Relaxed crystal structures

Hf7B4C4 (Immm), relaxed in r2SCAN:
{"group": "Immm", "cell": {"a": 3.225, "b": 3.362, "c": 33.694}, "sites": [["Hf", "2a", 0, 0, 0], ["Hf", "4j", 0.5, 0, 0.0799], ["Hf", "4j", 0.5, 0, 0.2165], ["Hf", "4j", 0.5, 0, 0.3504], ["B", "4i", 0, 0, 0.4728], ["B", "4j", 0.5, 0, 0.4447], ["C", "4j", 0.5, 0, 0.146], ["C", "4j", 0.5, 0, 0.2849]]}
